Relaxed structures from a DFT study of these cases:
- an O vacancy with added NH near the interface of amorphous HfO2 on amorphous In2O3
- an O vacancy near the interface of amorphous HfO2 on amorphous In2O3

They can include metastable forms and reference structures, such as a clean host or a free molecule. Learned potentials proposed many of the starting structures, and made any amorphous part.

A periodic cell (HHf40In52NO157, charge +3, net moment 1 μB), relaxed in r2SCAN:
251
Lattice="11 0 0 0 11 0 0 0 26.2338" pbc="T T T"
O 10.869 9.463 0.014
Hf 7.712 8.119 0.19
Hf 5.607 5.43 0.32
O 9.519 7.139 0.293
O 5.843 9.459 0.268
O 10.963 4.539 0.47
In 1.846 5.591 0.463
In 9.784 0.186 0.614
O 1.065 0.765 0.567
O 3.902 6.382 0.568
O 7.714 0.876 0.737
O 2.701 3.616 0.986
O 2.699 9.534 1.192
In 0.746 2.788 1.272
In 5.742 0.326 1.392
In 4.356 8.262 1.351
O 3.786 1.219 1.591
O 6.508 7.172 1.643
O 8.643 9.355 1.658
O 9.899 1.938 1.875
In 10.659 8.344 1.878
In 7.932 2.851 2.039
O 5.607 4.562 2.106
O 1.464 7.148 2.075
In 2.128 0.128 2.455
O 6.116 1.989 2.658
In 4.203 3.027 2.686
O 1.091 5.017 2.885
O 8.243 4.685 3.123
O 0.21 10.164 3.071
O 1.385 2.011 3.223
O 5.613 10.163 3.248
In 7.466 9.169 3.32
In 6.465 5.939 3.44
O 4.285 7.505 3.371
In 10.151 5.362 3.582
O 10.027 7.468 3.716
In 2.482 6.443 3.834
In 10.319 1.431 3.9
O 8.287 1.982 4.103
O 3.536 4.497 4.157
O 7.144 7.568 4.499
O 2.674 10.567 4.508
In 6.363 0.944 4.572
O 4.348 1.992 4.65
In 1.62 3.615 4.625
O 10.491 3.471 4.671
In 4.259 9.072 4.821
O 7.893 10.398 4.946
In 0.796 9.568 5.035
O 2.267 8.046 5.268
In 8.293 3.632 5.432
O 6.426 5.014 5.406
O 1.359 5.567 5.598
In 8.946 7.528 5.602
O 10.728 0.457 5.682
O 9.3 5.507 5.712
In 4.822 3.699 5.815
In 3.201 0.873 6.13
O 6.71 2.404 6.208
O 5.112 10.697 6.171
O 1.825 2.567 6.421
O 10.381 8.852 6.485
O 4.639 7.907 6.607
In 9.006 10.53 6.651
In 10.847 4.875 6.983
In 2.669 6.731 6.991
In 6.046 6.33 7.122
O 4.205 5.184 7.243
O 7.642 7.838 7.2
O 9.679 3.101 7.406
In 0.339 1.577 7.523
O 4.217 2.317 7.462
O 1.893 10.903 7.622
In 6.019 1.349 7.845
In 5.721 9.33 7.846
O 7.42 10.741 8.09
O 1.594 5.009 8.17
O 10.13 0.092 8.387
In 3.004 3.601 8.536
O 10.07 6.222 8.507
O 1.653 7.68 8.531
O 7.267 5.152 8.607
In 0.393 9.304 8.581
O 4.73 10.938 9.01
In 8.219 7.158 9.138
O 5.948 7.643 9.073
In 8.657 3.495 9.277
O 1.505 2.181 9.37
In 2.677 0.347 9.607
O 6.638 2.375 9.571
O 9.562 8.806 9.666
In 0.893 6.076 9.791
O 10.365 4.508 9.961
In 8.652 10.798 9.963
O 4.027 4.157 10.222
In 6.011 4.474 10.188
O 1.338 9.99 10.428
O 9.373 1.866 10.575
In 5.622 0.807 10.829
O 6.674 9.963 10.932
In 0.35 2.918 11.05
In 5.664 7.974 11.112
O 7.853 7.341 11.237
O 3.558 7.425 11.176
O 7.814 4.282 11.27
O 3.643 1.015 11.369
O 1.642 4.769 11.49
O 0.456 7.181 11.464
O 5.711 5.916 11.749
In 9.662 8.269 11.82
In 1.979 8.614 11.853
In 3.644 5.429 11.997
O 9.096 10.342 11.997
In 8.309 2.63 12.401
O 6.752 1.253 12.464
O 1.005 1.64 12.708
O 10.239 3.691 12.794
In 7.651 5.817 12.779
In 3.091 2.187 13.015
In 0.207 5.532 12.968
H 4.829 9.611 12.961
O 4.422 3.715 13.12
O 5.557 9.016 13.217
In 7.307 10.379 13.23
In 10.58 0.04 13.254
O 0.13 9.046 13.305
O 9.47 6.769 13.389
N 3.034 9.014 13.623
O 9.281 1.579 13.974
O 7.219 3.598 14.154
O 1.551 4 14.215
O 3.914 6.083 14.212
O 6.595 6.146 14.548
O 3.725 1.008 14.597
Hf 0.126 2.675 14.601
O 8.667 9.308 14.631
Hf 5.361 4.36 14.82
O 0.748 6.475 14.758
In 2.265 10.496 14.913
Hf 4.462 8.021 14.978
O 6.901 0.408 15.132
O 0.508 0.584 15.111
Hf 10.432 8.072 15.113
Hf 2.365 5.493 15.547
Hf 7.943 2.258 15.586
O 9.688 3.671 15.614
O 1.22 8.838 15.713
O 6.194 8.467 15.837
O 3.566 3.872 15.936
Hf 4.945 0.665 16.228
O 5.903 2.641 16.239
O 9.214 6.54 16.238
O 3.854 9.752 16.184
O 3.31 7.163 16.439
Hf 7.18 6.855 16.453
Hf 8.072 10.108 16.468
O 9.137 0.867 16.564
O 0.886 2.477 16.593
O 5.713 5.386 16.703
O 10.024 9.362 16.845
Hf 9.414 4.756 17.285
Hf 0.07 0.814 17.409
O 8.049 3.261 17.445
O 1.689 5.063 17.389
Hf 2.214 8.551 17.449
O 6.272 10.754 17.475
O 3.646 1.202 17.627
Hf 2.562 3.141 17.675
O 7.823 8.391 17.754
O 1.487 10.444 17.872
Hf 6.252 4.011 18.006
O 7.665 5.637 18.238
O 0.62 7.502 18.157
O 4.4 3.479 18.55
O 10.59 4.46 18.815
Hf 9.88 8.638 18.795
O 8.491 10.393 18.803
O 10.066 1.573 19.045
O 1.483 1.696 18.951
Hf 6.571 9.686 19.122
O 3.131 9.064 19.238
Hf 2.914 0.173 19.386
Hf 1.195 5.832 19.397
O 5.834 7.851 19.377
O 3.134 6.287 19.576
O 2.128 3.905 19.657
O 9.066 7.202 19.904
O 4.961 10.731 19.893
Hf 0.227 2.935 20.149
O 6.15 4.469 20.08
Hf 7.152 6.406 20.216
O 10.497 9.881 20.247
Hf 8.941 0.591 20.435
Hf 4.096 3.679 20.526
Hf 4.028 7.677 20.517
O 7.208 1.789 20.597
O 0.53 7.394 20.694
O 3.672 1.709 20.774
O 7.19 10.229 21.053
O 0.28 4.896 21.211
O 1.922 10.757 21.213
O 8.433 5.131 21.291
O 9.579 2.477 21.358
Hf 5.62 0.777 21.525
O 5.483 6.641 21.509
Hf 0.849 9.092 21.732
Hf 7.464 3.481 21.832
Hf 9.906 6.521 21.848
O 1.087 2.455 22.008
O 3.198 4.712 22.002
O 7.81 7.58 22.001
O 5.378 2.849 22.147
O 2.803 8.064 22.066
O 9.332 0.104 22.379
O 10.026 8.508 22.654
O 4.261 10.916 22.73
Hf 2.463 1.04 22.83
Hf 8.056 9.541 22.883
Hf 1.322 4.421 23.028
O 6.472 4.764 23.21
O 0.659 6.433 23.244
Hf 10.239 1.763 23.291
Hf 6.485 6.785 23.371
O 6.793 0.31 23.52
O 8.226 2.785 23.531
Hf 4.458 4.366 23.613
O 6.172 8.814 23.651
O 0.812 0.567 23.83
O 3.011 2.788 23.822
O 1.173 9.005 23.836
O 9.224 6.255 23.913
O 4.565 6.405 23.978
Hf 2.64 7.289 24.006
O 10.785 3.619 24.052
O 2.501 5.195 24.537
Hf 5.036 10.288 24.521
Hf 10.486 7.835 24.688
O 8.598 8.995 24.802
O 3.138 0.375 24.886
O 9.357 1.11 25.028
O 3.547 8.868 24.965
Hf 7.429 1.756 25.088
In 9.399 4.705 25.322
O 6.894 6.538 25.417
O 4.989 3.843 25.512
O 5.487 1.102 25.58
O 1.298 7.349 25.641
Hf 1.789 10.028 25.57
In 3.572 2.197 25.861
O 7.819 3.605 26.209

A periodic cell (HHf40In52NO157, charge +4), relaxed in r2SCAN:
251
Lattice="11 0 0 0 11 0 0 0 26.2338" pbc="T T T"
O 10.86 9.462 0.009
Hf 5.453 5.529 0.223
O 9.491 7.156 0.312
Hf 7.681 8.115 0.253
O 5.802 9.482 0.272
O 10.872 4.519 0.431
O 3.736 6.474 0.435
O 1.011 0.818 0.565
In 9.781 0.196 0.68
In 1.683 5.649 0.722
O 7.694 0.844 0.765
O 2.649 3.662 0.96
O 2.743 9.727 1.123
In 5.686 0.352 1.411
In 0.698 2.843 1.358
In 4.217 8.287 1.35
O 3.754 1.298 1.593
O 6.352 7.192 1.557
O 8.63 9.348 1.694
O 9.854 1.952 1.945
In 10.714 8.358 1.907
In 7.895 2.863 2.024
O 5.503 4.651 2.009
O 1.53 7.33 2.079
In 2.094 0.179 2.474
O 6.076 2.042 2.656
In 4.186 3.104 2.667
O 0.973 4.813 2.837
O 8.138 4.704 3.115
O 0.163 10.223 3.087
O 1.311 1.976 3.28
O 5.593 10.248 3.319
In 6.296 6.05 3.39
O 4.269 7.512 3.37
In 7.485 9.325 3.392
In 10.085 5.364 3.524
O 10.069 7.472 3.731
In 2.353 6.496 3.774
In 10.25 1.479 3.999
O 8.21 2.026 4.128
O 3.496 4.56 4.12
O 7.167 7.622 4.411
O 2.653 10.625 4.541
In 6.306 1.029 4.639
In 1.592 3.636 4.572
O 4.314 2.064 4.666
O 10.426 3.501 4.811
In 4.213 9.112 4.802
In 0.75 9.612 5.035
O 7.839 10.488 5.074
O 2.238 8.108 5.242
In 8.105 3.764 5.309
O 6.303 5.13 5.371
O 1.326 5.626 5.509
O 9.189 5.548 5.611
In 8.938 7.571 5.574
O 10.671 0.497 5.783
In 4.739 3.773 5.831
In 3.165 0.969 6.142
O 6.636 2.519 6.281
O 5.081 10.826 6.258
O 1.793 2.654 6.416
O 10.36 8.898 6.493
O 4.627 7.998 6.589
In 10.797 4.833 6.777
In 8.965 10.526 6.787
In 2.603 6.784 6.923
In 5.987 6.426 7.122
O 7.605 8.047 7.131
O 4.122 5.274 7.216
O 4.14 2.388 7.547
In 0.311 1.667 7.57
O 9.787 3.164 7.634
O 1.9 0.026 7.684
In 5.692 9.466 7.802
In 5.977 1.502 7.996
O 1.431 5.14 8.145
O 9.741 5.979 8.305
O 7.432 10.894 8.313
O 10.135 0.114 8.521
In 2.921 3.795 8.517
O 1.721 7.827 8.458
O 7.132 5.285 8.633
In 0.54 9.49 8.575
In 8.222 7.319 9.021
O 5.985 7.846 9.052
O 4.768 10.944 9.223
In 9.001 4.17 9.345
O 1.535 2.296 9.384
In 0.469 6.451 9.488
In 2.741 0.524 9.633
O 10.037 8.356 9.587
O 6.354 2.365 9.821
In 8.699 0.398 10.076
O 3.985 4.449 10.144
In 6.007 4.423 10.207
O 9.513 2.261 10.507
O 1.444 10.138 10.495
O 10.586 4.856 10.596
In 5.516 0.768 11.111
In 0.422 2.975 11.074
O 7.906 7.59 11.144
In 5.63 8.018 11.057
O 3.597 7.588 11.241
O 7.87 4.399 11.265
O 3.556 1.274 11.491
O 0.757 7.13 11.476
O 5.755 6.017 11.712
In 9.885 8.269 11.699
O 7.423 0.987 11.85
O 9.322 10.28 11.82
O 1.896 4.398 11.914
In 3.664 5.601 11.92
In 2.053 8.726 11.875
O 5.987 9.814 11.95
In 8.45 2.739 12.413
In 7.709 6.039 12.604
H 3.152 0.234 12.83
O 0.964 1.627 12.767
In 0.185 5.516 12.762
In 2.842 2.736 12.862
O 10.277 3.678 13.036
O 4.546 3.826 13.091
In 7.544 10.319 13.221
O 9.553 6.882 13.292
O 0.383 9.026 13.321
In 10.708 10.973 13.28
O 3.504 9.408 13.431
N 3.378 10.815 13.758
O 9.333 1.446 13.992
O 7.127 2.99 14.049
O 3.582 6.361 13.987
O 4.613 0.375 14.054
O 1.695 3.716 14.456
O 6.947 5.582 14.455
O 8.902 9.305 14.627
Hf 0.08 2.607 14.691
O 0.698 6.269 14.715
Hf 5.565 4.085 14.769
O 6.13 8.03 14.939
Hf 4.225 8.064 14.916
O 7.076 0.22 15.098
Hf 10.587 7.955 15.113
O 0.457 0.531 15.25
Hf 2.413 5.435 15.472
Hf 8.041 2.115 15.654
O 9.575 3.584 15.658
O 1.511 8.633 15.735
In 2.232 10.632 15.67
O 3.721 3.911 15.915
Hf 5.171 0.527 16.116
O 5.964 2.489 16.218
O 9.192 6.494 16.197
Hf 7.143 6.747 16.204
O 4.062 9.661 16.268
O 3.492 7.011 16.493
Hf 8.258 10.011 16.501
O 5.774 5.264 16.582
O 9.221 0.786 16.695
O 3.353 1.227 16.686
O 0.746 2.476 16.756
O 10.077 9.095 16.92
Hf 9.334 4.726 17.311
O 1.724 4.983 17.307
O 7.252 8.426 17.348
Hf 0.116 0.763 17.526
Hf 2.613 3.077 17.504
O 8.011 3.175 17.526
O 6.446 10.916 17.494
Hf 2.382 8.251 17.628
O 1.589 10.27 17.857
Hf 6.21 3.917 17.969
O 0.684 7.335 18.097
O 7.608 5.604 18.187
O 4.439 3.027 18.514
O 10.576 4.394 18.779
O 8.569 10.093 18.819
O 1.602 1.542 18.964
Hf 10.143 8.539 18.97
O 10.106 1.484 19.103
Hf 6.547 9.638 19.056
Hf 1.19 5.689 19.337
O 3.069 6.401 19.343
O 3.155 8.99 19.389
O 2.179 3.83 19.549
O 5.788 7.85 19.485
Hf 2.864 0.025 19.607
O 8.953 7.237 19.787
O 4.966 10.791 19.78
O 6.035 4.432 19.982
Hf 0.267 2.858 20.156
Hf 7.104 6.351 20.177
O 10.632 9.905 20.318
Hf 8.934 0.496 20.45
Hf 4.107 3.502 20.482
O 7.241 1.717 20.59
O 0.402 7.389 20.569
Hf 4.015 7.507 20.616
O 3.61 1.582 20.892
O 7.17 10.168 21.002
O 0.31 4.834 21.137
O 8.418 5.074 21.207
O 1.951 10.619 21.322
O 9.602 2.413 21.351
Hf 5.647 0.693 21.542
O 5.483 6.507 21.547
Hf 7.495 3.404 21.828
Hf 9.851 6.473 21.848
Hf 0.865 8.957 21.837
O 3.234 4.663 21.861
O 1.109 2.385 21.979
O 7.808 7.52 21.964
O 5.415 2.769 22.078
O 2.747 7.896 22.121
O 9.298 0.054 22.376
O 9.996 8.46 22.651
O 4.267 10.821 22.718
Hf 2.517 1.02 22.873
Hf 8.01 9.49 22.891
Hf 1.327 4.397 22.979
O 6.502 4.693 23.179
O 0.576 6.39 23.159
Hf 10.239 1.704 23.307
Hf 6.582 6.705 23.415
O 6.774 0.248 23.476
O 8.24 2.709 23.513
Hf 4.459 4.368 23.551
O 6.145 8.746 23.624
O 3.027 2.789 23.77
O 0.83 0.52 23.85
O 9.125 6.209 23.871
O 1.147 8.939 23.899
O 10.781 3.588 23.98
O 4.65 6.36 24.077
Hf 2.64 7.236 24.147
O 2.541 5.171 24.387
Hf 5.037 10.241 24.552
Hf 10.431 7.807 24.726
O 8.537 8.942 24.796
O 3.163 0.42 24.865
O 9.357 1.04 25.032
O 3.506 8.885 24.987
Hf 7.432 1.715 25.117
In 9.366 4.645 25.267
O 6.943 6.487 25.438
O 4.973 3.848 25.456
O 5.492 1.089 25.564
O 1.181 7.17 25.609
Hf 1.742 10.139 25.56
In 3.568 2.251 25.864
O 7.845 3.505 26.165

A periodic cell (HHf40In52NO157, charge +4), relaxed in r2SCAN:
251
Lattice="11 0 0 0 11 0 0 0 26.2338" pbc="T T T"
O 9.562 7.134 0.231
Hf 7.748 8.141 0.22
O 5.869 9.454 0.242
O 0.047 4.596 0.412
Hf 5.652 5.479 0.352
O 3.954 6.449 0.486
O 1.097 0.838 0.559
In 1.861 5.712 0.566
In 9.87 0.237 0.654
O 7.765 0.889 0.759
O 2.765 3.696 0.981
O 2.818 9.697 1.088
In 5.763 0.334 1.392
In 0.808 2.922 1.405
In 4.31 8.29 1.388
O 3.822 1.277 1.576
O 6.584 7.141 1.627
O 8.703 9.336 1.659
O 9.951 2.005 1.885
In 10.769 8.319 1.882
In 7.964 2.846 2.06
O 5.607 4.593 2.116
O 1.575 7.262 2.058
In 2.164 0.157 2.445
O 6.129 2.008 2.65
In 4.219 3.055 2.708
O 1.04 4.768 2.91
O 0.227 10.192 3.034
O 8.257 4.664 3.142
O 5.659 10.143 3.217
O 1.419 1.961 3.28
In 7.528 9.159 3.331
O 4.301 7.465 3.36
In 6.477 5.937 3.468
In 10.177 5.347 3.619
O 10.067 7.472 3.745
In 2.392 6.416 3.774
In 10.347 1.427 3.906
O 8.298 1.92 4.08
O 3.533 4.49 4.183
O 7.177 7.562 4.503
O 2.705 10.529 4.492
In 6.366 0.919 4.555
O 4.37 1.955 4.652
In 1.608 3.597 4.661
O 10.462 3.415 4.792
In 4.251 9.013 4.811
In 0.799 9.539 4.986
O 7.878 10.373 4.981
O 2.249 8.017 5.26
In 8.285 3.589 5.401
O 6.398 4.984 5.418
O 1.305 5.572 5.58
O 10.769 0.443 5.678
O 9.226 5.484 5.667
In 8.956 7.511 5.665
In 4.809 3.662 5.822
In 3.23 0.825 6.127
O 6.734 2.359 6.207
O 5.138 10.651 6.174
O 1.894 2.542 6.445
O 10.381 8.874 6.47
O 4.603 7.853 6.589
In 9.031 10.561 6.635
In 10.764 4.908 6.967
In 2.617 6.707 6.986
In 5.991 6.283 7.119
O 7.541 7.854 7.193
O 4.157 5.137 7.262
In 0.374 1.581 7.5
O 4.248 2.276 7.482
O 9.697 3.072 7.458
O 1.926 10.837 7.628
In 6.041 1.305 7.843
In 5.754 9.266 7.788
O 1.532 4.986 8.163
O 7.468 10.721 8.159
O 10.056 6.46 8.254
O 10.21 0.066 8.354
In 2.971 3.581 8.487
In 0.36 9.209 8.525
O 7.232 5.101 8.614
O 1.732 7.683 8.633
O 4.772 10.855 9.017
In 8.225 7.099 9.064
O 5.85 7.59 9.066
In 8.681 3.513 9.285
O 1.552 2.119 9.359
In 2.665 0.246 9.589
O 6.654 2.299 9.599
In 0.639 6.074 9.681
O 9.5 8.828 9.659
In 8.789 10.864 9.902
O 10.344 4.444 10.075
O 3.977 4.067 10.238
In 5.968 4.373 10.164
O 1.216 10.005 10.534
O 9.401 1.821 10.577
In 5.636 0.684 10.811
In 0.398 2.943 10.989
In 5.556 7.879 11.08
O 7.772 7.213 11.179
O 7.742 4.225 11.301
O 6.428 9.767 11.271
O 3.651 0.779 11.384
O 0.305 7.13 11.439
O 1.602 4.785 11.528
O 3.523 7.508 11.632
O 5.608 5.834 11.746
In 9.491 8.229 11.74
In 1.787 8.565 11.913
In 3.562 5.333 11.995
O 8.993 10.35 11.973
In 8.318 2.555 12.333
O 6.701 1.249 12.474
O 1.041 1.673 12.593
In 7.507 5.742 12.808
In 3.14 2.003 12.938
O 10.2 3.618 12.858
In 0.098 5.479 12.906
In 10.694 0.022 12.971
O 4.364 3.601 13.166
In 7.195 10.326 13.223
O 10.856 8.964 13.26
O 9.318 6.687 13.389
H 4.584 9.998 13.395
O 5.222 9.335 13.699
O 9.261 1.52 13.939
O 7.215 3.78 14.219
O 3.804 5.957 14.208
N 2.448 8.624 14.174
O 1.459 3.972 14.262
Hf 0.095 2.565 14.53
O 3.818 0.869 14.559
O 6.338 6.404 14.551
O 0.643 6.507 14.73
O 8.336 9.057 14.692
O 0.552 0.469 14.83
Hf 5.246 4.367 14.825
Hf 4.532 7.845 14.996
Hf 10.152 7.941 14.964
O 1.594 8.718 15.036
O 6.995 0.413 15.124
Hf 7.983 2.307 15.513
Hf 2.223 5.427 15.507
O 9.765 3.573 15.685
In 2.286 0.171 15.838
O 3.535 3.861 15.977
Hf 5.128 0.656 16.151
O 5.9 2.581 16.19
O 9.15 6.457 16.18
O 5.867 8.309 16.324
O 3.717 9.673 16.27
O 3.196 7.077 16.384
O 9.23 0.899 16.524
Hf 7.13 6.852 16.522
Hf 8.184 10.14 16.456
O 1.025 2.153 16.557
O 10.121 9.266 16.632
O 5.713 5.309 16.706
Hf 9.406 4.732 17.287
O 1.534 4.938 17.322
O 8.032 3.236 17.415
O 6.382 10.782 17.449
O 3.578 1.13 17.455
Hf 10.95 0.788 17.624
Hf 2.471 8.466 17.617
Hf 2.573 3.141 17.683
O 7.938 8.425 17.717
O 1.437 10.338 17.712
Hf 6.259 3.965 18.022
O 0.676 7.531 18.021
O 7.659 5.63 18.24
O 4.435 3.3 18.56
Hf 9.986 8.622 18.745
O 8.652 10.447 18.718
O 10.558 4.51 18.841
O 1.51 1.682 19.02
O 10.038 1.741 19.084
Hf 6.676 9.717 19.103
O 3.05 6.627 19.214
Hf 1.174 5.864 19.331
O 3.252 9.203 19.302
O 5.89 7.921 19.387
Hf 3.018 0.256 19.489
O 2.204 3.999 19.609
O 9.069 7.279 19.863
O 5.093 10.849 19.851
O 6.13 4.486 20.048
O 10.623 9.961 20.127
Hf 0.273 3.01 20.221
Hf 7.18 6.427 20.227
Hf 8.987 0.632 20.47
Hf 4.067 7.671 20.509
O 7.283 1.833 20.603
Hf 4.175 3.648 20.553
O 0.513 7.45 20.574
O 3.689 1.71 20.829
O 7.318 10.261 20.994
O 0.341 4.943 21.178
O 8.482 5.146 21.233
O 1.973 10.784 21.219
O 9.643 2.505 21.402
O 5.494 6.644 21.459
Hf 5.727 0.787 21.586
Hf 0.889 9.115 21.703
Hf 9.931 6.554 21.837
Hf 7.52 3.511 21.862
O 3.268 4.777 21.92
O 1.164 2.508 22.004
O 7.83 7.585 21.977
O 2.802 8.07 21.991
O 5.439 2.85 22.135
O 9.414 0.121 22.371
O 10.052 8.543 22.588
O 4.303 10.929 22.706
Hf 2.531 1.088 22.856
Hf 8.102 9.566 22.886
Hf 1.37 4.47 23.033
O 6.495 4.818 23.15
O 0.703 6.494 23.168
Hf 10.279 1.803 23.347
Hf 6.518 6.832 23.39
O 6.838 0.341 23.45
O 8.254 2.804 23.54
Hf 4.481 4.444 23.619
O 6.195 8.865 23.576
O 3.054 2.864 23.793
O 1.194 9.067 23.79
O 0.868 0.63 23.855
O 9.269 6.289 23.864
O 4.593 6.484 23.913
O 10.808 3.688 24.01
Hf 2.657 7.344 23.997
O 2.562 5.257 24.484
Hf 5.069 10.307 24.531
Hf 10.52 7.89 24.671
O 8.615 9.002 24.774
O 3.199 0.463 24.854
O 3.558 8.944 24.89
O 9.386 1.118 25.035
Hf 7.476 1.816 25.144
In 9.452 4.809 25.364
O 6.934 6.563 25.391
O 5.059 3.896 25.482
Hf 1.807 10.135 25.549
O 5.549 1.123 25.565
O 1.318 7.373 25.583
In 3.616 2.268 25.877
O 7.884 3.629 26.209
O 10.907 9.495 26.222

A periodic cell (HHf40In52NO157, charge +4), relaxed in r2SCAN:
251
Lattice="11 0 0 0 11 0 0 0 26.2338" pbc="T T T"
O 7.746 3.693 -0.002
Hf 7.712 8.094 0.223
Hf 5.784 5.338 0.327
O 9.544 7.138 0.253
O 5.788 9.379 0.324
O 10.968 4.574 0.434
In 1.867 5.61 0.461
O 4.026 6.267 0.458
O 1.011 0.836 0.562
In 9.779 0.216 0.654
O 7.686 0.902 0.752
O 2.704 3.628 0.98
O 2.709 9.707 1.071
In 4.073 8.181 1.181
In 5.702 0.269 1.425
In 0.732 2.878 1.375
O 3.778 1.246 1.603
O 6.717 6.945 1.569
O 8.667 9.375 1.627
In 10.825 8.286 1.812
O 9.875 1.982 1.924
In 7.886 2.841 2.048
O 1.68 7.222 1.951
O 5.654 4.496 2.127
In 2.107 0.156 2.435
O 6.108 1.932 2.682
In 4.226 3.026 2.689
O 1.011 4.745 2.887
O 0.252 10.118 3.034
O 8.219 4.646 3.185
O 4.365 7.418 3.235
O 1.342 1.942 3.286
In 7.555 9.252 3.32
In 6.342 6.017 3.43
O 5.662 10.184 3.351
In 10.149 5.344 3.532
In 2.426 6.379 3.679
O 10.108 7.451 3.66
In 10.294 1.474 3.961
O 8.266 1.971 4.126
O 3.546 4.501 4.134
O 7.174 7.622 4.436
O 2.765 10.546 4.493
In 6.388 0.959 4.624
In 1.631 3.59 4.6
O 4.383 2.01 4.672
In 4.293 8.992 4.68
O 10.459 3.464 4.888
In 0.854 9.555 4.973
O 7.952 10.403 5.009
O 2.32 8.011 5.14
In 8.178 3.741 5.289
O 6.356 5.088 5.382
O 1.36 5.592 5.506
In 8.972 7.582 5.529
O 10.798 0.459 5.69
O 9.231 5.563 5.654
In 4.809 3.71 5.831
In 3.282 0.869 6.108
O 6.73 2.497 6.249
O 5.258 10.848 6.3
O 1.94 2.585 6.402
O 4.686 7.957 6.522
O 10.445 8.853 6.452
In 9.087 10.544 6.68
In 10.825 4.853 6.793
In 2.672 6.719 6.856
In 6.042 6.358 7.115
O 7.635 7.966 7.128
O 4.186 5.22 7.216
In 0.437 1.658 7.493
O 4.251 2.309 7.542
O 2.003 10.887 7.578
O 9.894 3.149 7.67
In 5.827 9.372 7.73
In 6.103 1.409 7.91
O 1.53 4.992 8.095
O 10.317 0.119 8.341
O 7.561 10.806 8.257
O 9.88 6.032 8.443
O 1.717 7.685 8.435
In 3.019 3.67 8.512
In 0.54 9.352 8.471
O 7.232 5.213 8.607
In 8.262 7.278 9.021
O 5.972 7.748 9.029
O 4.827 10.85 9.166
O 1.646 2.15 9.386
In 9.083 4.07 9.372
In 2.793 0.352 9.515
In 0.686 6.186 9.536
O 9.723 8.827 9.607
O 6.467 2.278 9.751
In 8.987 0.027 9.926
O 4.053 4.358 10.138
In 6.079 4.34 10.152
O 1.475 10.002 10.378
O 9.531 1.971 10.592
O 10.736 4.605 10.56
In 5.653 0.678 10.933
In 5.642 7.822 11.045
In 0.506 2.757 11.13
O 7.908 7.365 11.131
O 7.944 4.311 11.218
O 0.598 7.079 11.395
O 3.605 1.071 11.544
O 3.592 7.415 11.469
O 5.793 5.841 11.737
In 9.745 8.238 11.708
In 1.941 8.621 11.842
O 6.086 9.688 11.784
O 9.087 10.288 11.903
O 1.954 4.229 12.016
In 3.73 5.357 12.023
H 3.555 0.311 12.163
O 6.952 1.174 12.365
In 8.398 2.638 12.386
In 7.743 5.849 12.694
O 0.954 1.505 12.826
In 0.228 5.402 12.785
O 10.234 3.613 13.023
O 4.551 3.666 13.158
O 0.218 8.999 13.213
In 2.863 2.522 13.282
O 9.554 6.792 13.307
O 4.199 10.037 13.281
In 7.375 10.364 13.293
In 10.525 10.946 13.313
N 3.439 9.077 13.432
O 9.202 1.471 14.013
O 7.219 3.458 14.135
O 3.937 6.085 14.275
O 1.538 3.791 14.513
O 6.789 5.977 14.518
O 0.814 6.389 14.601
O 8.785 9.333 14.607
O 3.536 1.055 14.692
Hf 0.003 2.567 14.711
Hf 5.445 4.333 14.814
Hf 10.523 7.967 15.048
O 6.866 0.36 15.124
O 0.297 0.479 15.213
Hf 4.357 7.974 15.151
O 6.224 8.381 15.533
In 2.141 10.716 15.519
Hf 7.907 2.237 15.615
Hf 2.36 5.403 15.564
O 1.361 8.732 15.62
O 9.614 3.591 15.719
O 3.611 3.854 15.984
O 3.89 9.723 16.124
Hf 4.966 0.699 16.197
O 5.88 2.618 16.233
O 9.271 6.513 16.203
Hf 7.231 6.826 16.372
Hf 8.096 10.089 16.461
O 9.06 0.859 16.644
O 3.308 7.084 16.587
O 0.827 2.319 16.705
O 5.711 5.434 16.669
O 10.075 9.377 16.86
Hf 9.36 4.733 17.339
O 1.612 4.984 17.365
O 6.236 10.702 17.436
Hf 10.941 0.718 17.542
O 7.96 3.255 17.498
Hf 2.128 8.41 17.539
O 3.609 1.15 17.593
O 7.775 8.389 17.64
Hf 2.521 3.084 17.686
O 1.558 10.424 17.695
Hf 6.19 4.049 18.009
O 0.518 7.405 18.095
O 7.644 5.664 18.211
O 4.375 3.406 18.56
O 10.539 4.423 18.841
Hf 9.851 8.611 18.798
O 8.473 10.351 18.811
O 1.432 1.597 19.035
O 9.977 1.607 19.086
Hf 6.539 9.679 19.115
O 3.053 9.078 19.231
O 5.792 7.857 19.319
Hf 2.907 0.159 19.42
Hf 1.137 5.768 19.408
O 3.035 6.371 19.442
O 2.104 3.866 19.636
O 8.967 7.244 19.898
O 4.945 10.708 19.898
O 6.1 4.48 20.059
O 10.575 9.907 20.124
Hf 0.193 2.901 20.192
Hf 7.101 6.407 20.224
Hf 8.867 0.605 20.465
Hf 4.092 3.624 20.543
Hf 3.983 7.665 20.479
O 7.173 1.796 20.608
O 0.447 7.377 20.613
O 3.651 1.667 20.793
O 7.172 10.232 21.048
O 0.26 4.866 21.202
O 8.41 5.12 21.246
O 1.911 10.739 21.232
O 9.537 2.472 21.399
O 5.428 6.662 21.45
Hf 5.61 0.752 21.566
Hf 0.83 9.069 21.691
Hf 9.867 6.507 21.845
Hf 7.439 3.489 21.856
O 3.175 4.707 21.948
O 1.058 2.432 22.017
O 7.761 7.562 22.008
O 2.743 8.063 21.997
O 5.357 2.834 22.147
O 9.333 0.083 22.365
O 9.993 8.502 22.592
O 4.236 10.891 22.736
Hf 2.448 1.04 22.84
Hf 8.038 9.529 22.893
Hf 1.306 4.407 23.028
O 6.418 4.805 23.147
O 0.674 6.446 23.163
Hf 10.201 1.765 23.331
Hf 6.393 6.827 23.36
O 6.766 0.343 23.507
O 8.185 2.815 23.563
Hf 4.414 4.392 23.614
O 6.133 8.856 23.619
O 2.971 2.814 23.796
O 1.137 9.033 23.786
O 0.792 0.585 23.876
O 9.266 6.242 23.883
O 4.482 6.447 23.866
O 10.756 3.625 24.036
Hf 2.578 7.301 23.963
O 2.486 5.202 24.51
Hf 4.996 10.279 24.547
Hf 10.464 7.851 24.664
O 8.577 8.974 24.776
O 3.129 0.427 24.852
O 9.302 1.111 25.042
O 3.493 8.878 24.952
Hf 7.375 1.768 25.11
In 9.396 4.739 25.339
O 6.891 6.56 25.332
O 5.031 3.796 25.456
Hf 1.714 10.131 25.509
O 5.466 1.052 25.613
O 1.262 7.332 25.583
In 3.557 2.221 25.87
O 10.85 9.488 26.215
